Relaxed crystal structures

GdOs2CP (Cmcm), relaxed in r2SCAN:
{"group": "Cmcm", "cell": {"a": 3.848, "b": 11.028, "c": 7.034}, "sites": [["Gd", "4c", 0, 0.4552, 0.25], ["Os", "8f", 0, 0.1667, 0.0532], ["C", "4a", 0, 0, 0], ["P", "4c", 0, 0.7303, 0.25]]}

Cr3CP (Cmcm), relaxed in r2SCAN:
{"group": "Cmcm", "cell": {"a": 3.121, "b": 9.919, "c": 7.375}, "sites": [["Cr", "4c", 0, 0.9362, 0.25], ["Cr", "8f", 0, 0.6298, 0.0488], ["C", "4a", 0, 0, 0], ["P", "4c", 0, 0.2573, 0.25]]}

Cr3CP (Cmcm), no spin, relaxed in r2SCAN:
{"group": "Cmcm", "cell": {"a": 2.882, "b": 9.851, "c": 7.271}, "sites": [["Cr", "4c", 0, 0.9473, 0.25], ["Cr", "8f", 0, 0.6288, 0.0572], ["C", "4a", 0, 0, 0], ["P", "4c", 0, 0.2627, 0.25]]}

Cr3BC (Cmcm), relaxed in PBE:
{"group": "Cmcm", "cell": {"a": 2.884, "b": 9.128, "c": 6.992}, "sites": [["Cr", "4c", 0, 0.9135, 0.25], ["Cr", "8f", 0, 0.641, 0.0613], ["C", "4a", 0, 0, 0], ["B", "4c", 0, 0.2544, 0.25]]}

W2ReBC (Cmcm), relaxed in r2SCAN:
{"group": "Cmcm", "cell": {"a": 3.031, "b": 10.08, "c": 7.508}, "sites": [["Re", "4c", 0, 0.9043, 0.25], ["W", "8f", 0, 0.643, 0.0655], ["C", "4a", 0, 0, 0], ["B", "4c", 0, 0.2533, 0.25]]}

Ta2WBC (Cmcm), relaxed in r2SCAN:
{"group": "Cmcm", "cell": {"a": 3.168, "b": 10.189, "c": 7.679}, "sites": [["W", "4c", 0, 0.9201, 0.25], ["Ta", "8f", 0, 0.6405, 0.066], ["C", "4a", 0, 0, 0], ["B", "4c", 0, 0.2664, 0.25]]}

WMo2BC (Cmcm), relaxed in r2SCAN:
{"group": "Cmcm", "cell": {"a": 3.101, "b": 9.924, "c": 7.548}, "sites": [["W", "4c", 0, 0.9128, 0.25], ["Mo", "8f", 0, 0.6425, 0.0648], ["C", "4a", 0, 0, 0], ["B", "4c", 0, 0.2561, 0.25]]}

GdRe2SiC (Cmcm), relaxed in r2SCAN:
{"group": "Cmcm", "cell": {"a": 3.961, "b": 10.848, "c": 7.277}, "sites": [["Gd", "4c", 0, 0.4576, 0.25], ["Re", "8f", 0, 0.1742, 0.0613], ["C", "4a", 0, 0, 0], ["Si", "4c", 0, 0.7348, 0.25]]}

HfRe2BC (Cmcm), relaxed in PBE:
{"group": "Cmcm", "cell": {"a": 3.122, "b": 11.344, "c": 7.128}, "sites": [["Hf", "4c", 0, 0.4454, 0.25], ["Re", "8f", 0, 0.1677, 0.0672], ["C", "4a", 0, 0, 0], ["B", "4c", 0, 0.7572, 0.25]]}

Nb2WBC (Cmcm), relaxed in r2SCAN:
{"group": "Cmcm", "cell": {"a": 3.188, "b": 10.221, "c": 7.687}, "sites": [["W", "4c", 0, 0.9204, 0.25], ["Nb", "8f", 0, 0.6403, 0.0664], ["C", "4a", 0, 0, 0], ["B", "4c", 0, 0.2695, 0.25]]}

Ta2MoBC (Cmcm), relaxed in r2SCAN:
{"group": "Cmcm", "cell": {"a": 3.155, "b": 10.218, "c": 7.692}, "sites": [["Mo", "4c", 0, 0.9189, 0.25], ["Ta", "8f", 0, 0.6398, 0.0654], ["C", "4a", 0, 0, 0], ["B", "4c", 0, 0.2653, 0.25]]}

TaCr2C2 (Cmcm), relaxed in r2SCAN:
{"group": "Cmcm", "cell": {"a": 3.022, "b": 9.417, "c": 7.669}, "sites": [["Ta", "4c", 0, 0.9059, 0.25], ["Cr", "8f", 0, 0.6328, 0.0814], ["C", "4a", 0, 0, 0], ["C", "4c", 0, 0.2455, 0.25]]}
